Relaxed point defects in ZrMoO4 (I41/amd)

Each is one defect in a periodic cell, named by the atoms that it adds and removes. Nearby atoms may have rearranged, and its site needn't be the most stable one. Unless it was free, the lattice is the bulk crystal's, which may come from another functional.

One Zr vacancy (Mo16O64Zr15, net moment 28 μB), relaxed in r2SCAN+U:
95
Lattice="-10.0368 0 0 0 -10.0368 0 15.0552 15.0552 10.0342" pbc="T T T"
O -6.398 -9.687 0.12
O -8.525 -7.709 0.062
O -3.741 -7.554 0.123
O -1.345 -4.927 0.082
O -8.614 -2.626 0.207
O -3.581 -2.569 0.216
O -1.339 0.057 0.261
O -6.117 -4.495 0.42
Zr -5.062 -6.183 1.22
Mo -2.395 -3.878 1.177
Zr 0.009 -1.316 1.234
Mo -2.538 1.359 1.183
Zr -4.998 -1.2 1.286
Mo -7.691 1.245 1.257
Mo -7.695 -3.922 1.356
O -1.641 -2.389 2.138
O 1.673 -0.295 2.105
O -6.539 2.536 2.131
O -3.666 -4.895 2.282
O -6.497 -2.611 2.316
O -3.506 0.103 2.431
O 1.347 -5.014 2.478
O -1.467 2.251 2.617
O -3.979 2.619 2.637
O -1.319 -4.815 2.705
O 1.002 -2.607 2.669
O -4.069 -2.359 2.749
O 3.989 -0.017 2.684
O 3.86 -5.128 2.758
O 1.218 2.117 2.817
O -0.797 -0.189 2.865
Mo 4.986 -3.772 3.741
Zr 2.529 -1.316 3.739
Zr -2.483 3.792 3.686
Zr -2.525 -1.271 3.758
Mo 5.117 1.229 3.778
Zr 2.476 3.648 3.759
Mo 0.023 -3.883 3.854
Mo -0.128 1.309 3.88
O 1.164 0.031 4.738
O -1.213 -2.597 4.774
O 3.769 2.359 4.773
O 6.218 5.072 4.824
O 3.795 -2.63 4.889
O 6.206 0.039 4.92
O -1.213 2.493 4.949
O 1.219 5.004 4.946
O 3.702 -0.138 5.153
O -1.31 -0.044 5.24
O 1.206 2.538 5.218
O 6.278 2.561 5.161
O -1.251 4.91 5.171
O 3.72 4.867 5.209
O 1.269 7.551 5.155
O 6.287 7.589 5.164
Zr 7.496 6.231 6.217
Mo 0.03 8.772 6.226
Zr 2.533 1.236 6.271
Zr 7.497 1.267 6.335
Mo 5.023 3.748 6.279
Zr 2.528 6.227 6.304
Mo 4.98 8.748 6.25
Mo 0.018 3.775 6.352
O 3.832 2.489 7.325
O 6.232 4.971 7.334
O 8.782 7.555 7.271
O 1.158 10.071 7.308
O 8.817 2.545 7.397
O 3.788 7.529 7.384
O 6.19 9.98 7.364
O 1.207 5.033 7.455
O 6.256 7.518 7.645
O 11.315 7.594 7.625
O 6.339 2.512 7.717
O 11.363 2.576 7.706
O 3.723 4.991 7.721
O 8.74 5.033 7.65
O 3.726 9.988 7.65
O 8.684 10.088 7.792
Mo 7.483 8.735 8.636
Mo 7.542 3.819 8.752
Zr 4.944 6.309 8.843
Zr 10.012 6.364 8.763
Mo 12.563 8.766 8.779
Zr 5.095 11.201 8.81
Zr 10.04 11.381 8.82
Mo 12.552 3.775 8.853
O 9.008 8.022 9.653
O 6.144 4.875 9.807
O 11.318 9.983 9.837
O 6.546 10.057 9.837
O 13.955 12.633 9.791
O 9.032 12.984 9.771
O 11.252 4.991 9.931
O 13.72 7.533 9.87

One O vacancy (Mo16O63Zr16, net moment 34 μB), relaxed in r2SCAN+U:
95
Lattice="-10.0368 0 0 0 -10.0368 0 15.0552 15.0552 10.0342" pbc="T T T"
O -6.338 -7.495 0.031
O -3.791 -7.531 0
O -8.71 -5.018 0
O -6.264 -5.018 0
O -3.691 -5.018 0
O -1.245 -5.018 0
O -3.791 -2.506 0
O -1.371 -2.534 0.025
O -8.85 -2.376 0.034
O -6.344 0 0
O -3.651 0 0
O -1.01 0 0
Mo -2.541 -3.785 1.249
Zr -5.031 -1.243 1.245
Mo -7.552 1.253 1.245
Zr -5.028 -6.274 1.261
Zr 0.01 -6.284 1.256
Mo -7.521 -3.751 1.254
Mo -2.492 1.262 1.265
Zr -0.115 -1.371 1.364
O 1.191 -0.027 2.354
O -3.819 -4.994 2.539
O -1.296 -5.004 2.495
O 1.208 -5.004 2.51
O 3.696 -4.918 2.486
O 1.278 -2.578 2.546
O -6.248 -2.497 2.483
O -3.748 -2.539 2.5
O -3.81 0.029 2.511
O -1.33 0.023 2.533
O 3.744 0.093 2.549
O -3.652 2.455 2.489
O -1.182 2.467 2.467
O 1.324 2.489 2.529
O -1.261 -2.569 2.553
O 3.963 2.646 2.674
Zr 2.518 -1.223 3.734
Mo 0.007 1.256 3.74
Mo 0.002 -3.795 3.781
Mo 5.004 -3.746 3.763
Zr -2.554 -1.255 3.799
Mo 5.039 1.277 3.78
Zr -2.506 3.763 3.763
Zr 2.543 3.766 3.761
O -1.233 2.492 4.933
O 3.74 -2.487 4.989
O 6.189 -2.512 5.013
O -1.186 -0.016 5.02
O 1.259 -0.001 4.968
O 3.827 0.023 5.024
O 6.275 -0.011 5.025
O 1.219 2.497 5.01
O 6.238 2.522 5.024
O -1.191 4.995 5.01
O 1.257 5.029 5.009
O 3.833 5.035 5.014
O -1.279 7.505 5.045
O 1.17 7.531 5.021
O 3.785 2.527 5.102
O 6.277 5.019 5.066
Zr 2.464 6.273 6.235
Zr 2.512 1.256 6.271
Zr 7.561 1.252 6.273
Mo 0.021 3.741 6.255
Mo 5.026 3.762 6.294
Zr 7.536 6.242 6.3
Mo -0.014 8.765 6.271
Mo 5.021 8.813 6.253
O 8.982 2.373 7.36
O 6.342 2.529 7.505
O 1.367 2.563 7.545
O 8.762 4.926 7.485
O 3.689 4.996 7.501
O 11.245 4.989 7.523
O 1.27 7.557 7.534
O 3.758 7.588 7.481
O 6.296 7.596 7.488
O 8.715 9.937 7.548
O 3.723 10.023 7.54
O 6.226 10.022 7.524
O 11.236 10.013 7.495
O 3.837 2.551 7.567
O 8.807 7.516 7.551
O 6.209 5.045 7.68
Zr 4.904 6.389 8.67
Mo 7.503 3.765 8.789
Mo 12.563 3.756 8.769
Zr 10.024 6.261 8.789
Mo 7.534 8.769 8.78
Mo 12.514 8.804 8.785
Zr 5.028 11.302 8.778
Zr 10.027 11.292 8.773
O 6.205 7.395 10
O 13.684 7.553 10.009
O 8.717 12.513 10.003

One Mo vacancy (Mo15O64Zr16, net moment 26 μB), relaxed in r2SCAN+U:
95
Lattice="-10.0368 0 0 0 -10.0368 0 15.0552 15.0552 10.0342" pbc="T T T"
O -8.692 -9.969 0.014
O -1.336 -7.59 0.033
O -8.712 -4.934 0.142
O -3.699 -4.943 0.127
O -6.336 -2.586 0.141
O -1.313 -2.594 0.125
O -6.358 -7.641 0.285
O -3.695 0.136 0.35
Mo -7.672 1.161 1.204
Mo -2.371 1.357 1.207
Zr -5.011 -6.266 1.274
Zr 0.03 -6.262 1.269
Mo -7.524 -3.762 1.288
Mo -2.522 -3.744 1.261
Zr -5.039 -1.258 1.275
Zr -0.029 -1.244 1.263
O -1.711 -0.055 2.194
O 1.712 2.583 2.174
O -6.458 0.163 2.293
O -3.594 2.338 2.313
O -6.324 -4.932 2.397
O -1.291 -4.909 2.363
O -3.731 -2.592 2.377
O 1.269 -2.589 2.385
O 1.148 -0.038 2.454
O -1.154 2.579 2.488
O -3.815 -5.074 2.623
O 3.795 -2.452 2.637
O 1.168 -5.066 2.708
O -1.187 -2.447 2.663
O -4.18 -0.185 2.923
O 4.158 2.689 2.9
Mo -0.026 -3.737 3.728
Zr 2.385 -1.196 3.708
Zr -2.435 3.733 3.661
Mo 5.003 -3.752 3.759
Mo 5.019 1.258 3.846
Zr 2.513 3.732 3.85
Zr -2.508 -1.207 3.857
O 3.809 0.067 4.791
O 6.218 2.456 4.795
O -1.238 5.074 4.819
O 1.253 -2.622 4.869
O 6.276 -2.556 4.9
O 1.256 2.509 4.916
O 3.748 5.073 4.9
O -1.316 -0.003 4.971
O 6.232 4.969 5.107
O 3.807 7.58 5.119
O 1.368 -0.197 5.227
O 6.196 0.01 5.244
O 3.805 2.51 5.233
O -1.199 7.546 5.158
O -1.383 2.731 5.288
O 1.189 4.923 5.29
Mo -0.035 3.66 6.137
Zr 2.409 1.29 6.225
Zr 7.548 6.23 6.235
Mo 0.005 8.798 6.221
Zr 7.596 1.133 6.303
Mo 5.044 3.76 6.256
Zr 2.505 6.316 6.287
Mo 5 8.766 6.268
O 8.92 4.865 7.306
O 6.218 2.505 7.364
O 1.169 2.677 7.37
O 3.865 4.992 7.366
O 6.225 7.541 7.363
O 1.196 7.634 7.394
O 3.811 10.025 7.362
O 8.853 9.92 7.467
O 6.385 4.98 7.6
O 3.706 7.557 7.617
O 8.722 2.404 7.691
O 3.678 2.535 7.686
O 8.679 7.419 7.735
O 6.349 9.991 7.7
O 11.348 10.136 7.677
O 11.495 5.181 7.843
Mo 7.556 3.704 8.733
Zr 5.039 6.264 8.667
Mo 12.534 8.834 8.729
Mo 12.585 3.781 8.792
Zr 10.068 6.284 8.82
Mo 7.523 8.753 8.807
Zr 5.01 11.294 8.77
Zr 10.028 11.279 8.834
O 8.81 4.909 9.838
O 13.886 4.96 9.86
O 6.182 7.593 9.854
O 11.277 7.646 9.881
O 8.809 9.929 9.942
O 13.842 9.929 9.897
O 6.24 12.662 9.899
O 11.267 12.67 9.9
